Relaxed structures: Pm-3m SmRh(100) on Fm-3m TiN(100)

4 cells of SmRh(100) on 5 of TiN(100), with [001] along [01-3]; the film is strained by −3.5% and −3.5% in the plane and +3.4% along its normal. The learned potential PET-MAD placed the film on the substrate, for up to three pairs of terminations. DFT then relaxed up to 6 Å on each side of the interface, with the rest of the substrate held and the rest of the film rigid, and the same atoms of each slab alone.

The interface (30 N, 16 Rh, 16 Sm and 30 Ti atoms), relaxed in r2SCAN+rVV10:
92
Lattice="2.9929 5.9858 0 -5.9858 2.9929 0 0 0 38.4" pbc="T T F"
N -5.984 2.993 6.983
N -2.991 2.993 6.983
N 0.001 2.993 6.983
N -2.991 5.985 6.983
N 0.001 5.985 6.983
Ti -1.496 1.494 7.166
Ti -4.489 4.487 7.166
Ti -1.496 4.487 7.166
Ti 1.497 4.487 7.166
Ti -1.496 7.48 7.166
N -1.497 1.495 9.146
N -4.49 4.488 9.146
N -1.497 4.488 9.146
N 1.496 4.488 9.146
N -1.497 7.481 9.146
Ti -2.995 2.991 9.167
Ti -0.002 2.991 9.167
Ti -2.995 5.984 9.167
Ti -0.002 5.984 9.167
Ti 2.991 5.984 9.167
Ti -1.499 1.496 11.247
Ti -4.492 4.489 11.247
Ti -1.499 4.489 11.247
Ti 1.494 4.489 11.247
Ti -1.499 7.482 11.247
N -2.993 2.992 11.276
N 0 2.992 11.276
N -2.993 5.984 11.276
N 0 5.985 11.276
N 2.992 5.984 11.276
N -1.498 4.489 13.347
N -1.499 1.497 13.36
Ti -2.989 2.991 13.383
Ti -0.001 2.998 13.383
N -4.49 4.489 13.36
N 1.493 4.488 13.36
Ti -2.996 5.979 13.383
Ti -0.007 5.986 13.383
Ti 2.991 5.985 13.383
N -1.498 7.48 13.36
Ti -1.481 1.486 15.459
N -2.989 2.99 15.508
N 0.001 2.998 15.508
Ti -4.501 4.472 15.459
Ti -1.498 4.489 15.461
Ti 1.505 4.506 15.459
N -2.997 5.98 15.508
N -0.007 5.988 15.508
N 2.991 5.985 15.522
Ti -1.515 7.492 15.459
N -1.501 1.496 17.573
Ti -2.92 2.959 17.563
Ti 0.032 3.067 17.563
N -4.491 4.492 17.573
N -1.498 4.489 17.581
N 1.495 4.486 17.573
Ti -3.028 5.911 17.564
Ti -0.076 6.019 17.563
Ti 2.991 5.985 17.578
N -1.495 7.482 17.573
Rh -0.94 1.811 19.575
Rh -4.176 3.932 19.575
Rh 1.18 5.047 19.575
Rh -2.055 7.168 19.575
Sm -1.498 4.49 20.403
Sm -2.994 1.497 21.23
Sm 1.495 2.993 21.23
Sm -0.001 0 21.532
Rh -0.794 2.354 22.942
Rh -3.633 3.787 22.941
Rh 0.638 5.194 22.942
Rh -2.201 6.626 22.941
Sm -0.002 0.001 24.737
Sm -2.994 1.498 24.737
Sm 1.495 2.994 24.737
Sm -1.498 4.49 24.737
Rh -0.75 2.246 26.529
Rh -3.743 3.742 26.529
Rh 0.747 5.239 26.529
Rh -2.246 6.735 26.529
Sm 0.001 0.001 28.215
Sm -2.991 1.498 28.215
Sm 1.498 2.994 28.215
Sm -1.495 4.491 28.215
Rh -0.751 2.242 30.029
Rh -3.744 3.738 30.029
Rh 0.746 5.235 30.029
Rh -2.247 6.731 30.029
Sm -1.495 4.488 31.627
Sm -4.488 5.984 31.627
Sm 0.002 7.481 31.627
Sm -2.991 8.977 31.627

The strained slab of Pm-3m SmRh(100) alone (16 Rh and 16 Sm atoms), relaxed in r2SCAN+rVV10:
32
Lattice="2.9929 5.9858 0 -5.9858 2.9929 0 0 0 25.6" pbc="T T F"
Rh -0.748 2.254 6.764
Rh -3.736 3.748 6.764
Rh 0.745 5.24 6.764
Rh -2.243 6.734 6.764
Sm 0.001 0.004 8.184
Sm -2.992 1.501 8.19
Sm 1.497 2.997 8.192
Sm -1.495 4.494 8.198
Rh -0.747 2.248 10.027
Rh -3.742 3.745 10.027
Rh 0.751 5.244 10.027
Rh -2.244 6.741 10.027
Sm 0.001 0.006 11.772
Sm -2.992 1.503 11.772
Sm 1.498 2.999 11.772
Sm -1.495 4.495 11.772
Rh -0.747 2.251 13.565
Rh -3.74 3.747 13.565
Rh 0.749 5.244 13.565
Rh -2.243 6.74 13.565
Sm -2.989 1.503 15.251
Sm -5.982 2.999 15.251
Sm -1.492 4.496 15.251
Sm -4.485 5.992 15.251
Rh -0.748 2.247 17.064
Rh -3.741 3.743 17.064
Rh 0.748 5.24 17.064
Rh -2.245 6.736 17.064
Sm -2.989 1.5 18.663
Sm -5.982 2.996 18.663
Sm -1.492 4.493 18.663
Sm -4.485 5.989 18.663

The interface (30 N, 16 Rh, 16 Sm and 30 Ti atoms), relaxed in r2SCAN+rVV10:
92
Lattice="2.9929 5.9858 0 -5.9858 2.9929 0 0 0 38.4" pbc="T T F"
N -5.984 2.993 6.715
N -2.991 2.993 6.715
N 0.001 2.993 6.715
N -2.991 5.985 6.715
N 0.001 5.985 6.715
Ti -1.496 1.494 6.897
Ti -4.489 4.487 6.897
Ti -1.496 4.487 6.897
Ti 1.497 4.487 6.897
Ti -1.496 7.48 6.897
N -1.497 1.495 8.878
Ti -2.995 2.991 8.898
Ti -0.002 2.991 8.898
N -4.49 4.488 8.878
N -1.497 4.488 8.878
N 1.496 4.488 8.878
Ti -2.995 5.984 8.898
Ti -0.002 5.984 8.898
Ti 2.991 5.984 8.898
N -1.497 7.481 8.878
Ti -1.499 1.496 10.978
N -2.993 2.992 11.008
N 0 2.992 11.008
Ti -4.492 4.489 10.978
Ti -1.499 4.489 10.978
Ti 1.494 4.489 10.978
N -2.993 5.984 11.008
N 0 5.985 11.008
N 2.992 5.984 11.008
Ti -1.499 7.482 10.978
N -1.498 1.498 13.085
Ti -2.997 2.995 13.124
Ti -0.002 2.993 13.125
N -4.493 4.489 13.084
N -1.497 4.489 13.085
N 1.495 4.488 13.085
Ti -2.992 5.983 13.124
Ti 0.001 5.988 13.124
Ti 2.988 5.983 13.123
N -1.498 7.482 13.082
Ti -1.499 1.503 15.201
N -2.996 2.996 15.211
N -0.002 2.992 15.239
Ti -4.498 4.488 15.201
Ti -1.491 4.49 15.201
Ti 1.496 4.482 15.201
N -2.993 5.982 15.211
N 0.002 5.986 15.212
N 2.988 5.984 15.211
Ti -1.498 7.481 15.187
Ti -3.008 3.017 17.193
Ti -0.001 2.993 17.239
Ti -2.98 5.96 17.194
Ti 0.024 6 17.194
Ti 2.967 5.971 17.193
N -1.519 1.517 17.407
N -4.511 4.468 17.406
N -1.477 4.51 17.407
N 1.517 4.468 17.407
N -1.498 7.482 17.462
Sm -2.072 1.772 19.929
Sm -4.765 3.917 19.928
Sm 2.069 4.216 19.929
Sm -1.223 5.065 19.929
Rh -0.001 2.995 21.662
Rh -1.497 7.485 21.66
Rh -2.994 4.493 21.872
Rh 1.497 5.988 21.872
Sm -2.24 2.22 23.538
Sm -5.21 3.749 23.539
Sm -0.776 5.235 23.539
Sm -3.746 6.765 23.54
Rh 0 2.996 25.304
Rh -2.993 4.492 25.304
Rh 1.497 5.989 25.304
Rh -1.496 7.485 25.304
Sm -2.245 2.248 27.096
Sm -5.238 3.744 27.096
Sm -0.748 5.241 27.096
Sm -3.741 6.737 27.096
Rh 0 2.995 28.76
Rh -2.993 4.491 28.76
Rh 1.496 5.987 28.76
Rh -1.497 7.484 28.76
Sm -2.246 2.241 30.564
Sm -5.239 3.737 30.564
Sm -0.75 5.234 30.564
Sm -3.743 6.73 30.564
Rh -0.002 2.989 31.937
Rh -2.995 4.485 31.937
Rh 1.494 5.982 31.937
Rh -1.499 7.478 31.937

The strained slab of Pm-3m SmRh(100) alone (16 Rh and 16 Sm atoms), relaxed in r2SCAN+rVV10:
32
Lattice="2.9929 5.9858 0 -5.9858 2.9929 0 0 0 25.6" pbc="T T F"
Sm -2.24 2.255 6.729
Sm -5.233 3.749 6.729
Sm -0.742 5.247 6.729
Sm -3.735 6.742 6.729
Rh 0.005 3.002 8.315
Rh -2.988 4.499 8.317
Rh 1.502 5.995 8.315
Rh -1.492 7.491 8.318
Sm -2.24 2.255 10.269
Sm -5.233 3.751 10.269
Sm -0.743 5.248 10.269
Sm -3.736 6.744 10.268
Rh 0.005 3.004 12.03
Rh -2.988 4.5 12.03
Rh 1.501 5.997 12.03
Rh -1.492 7.493 12.03
Sm -2.24 2.255 13.822
Sm -5.233 3.752 13.822
Sm -0.744 5.248 13.822
Sm -3.736 6.745 13.822
Rh 0.004 3.002 15.486
Rh -2.989 4.498 15.486
Rh 1.501 5.995 15.486
Rh -1.492 7.491 15.486
Sm -2.242 2.248 17.29
Sm -5.235 3.745 17.29
Sm -0.745 5.241 17.29
Sm -3.738 6.738 17.29
Rh 0.002 2.996 18.663
Rh -2.991 4.493 18.663
Rh 1.499 5.989 18.663
Rh -1.494 7.486 18.663
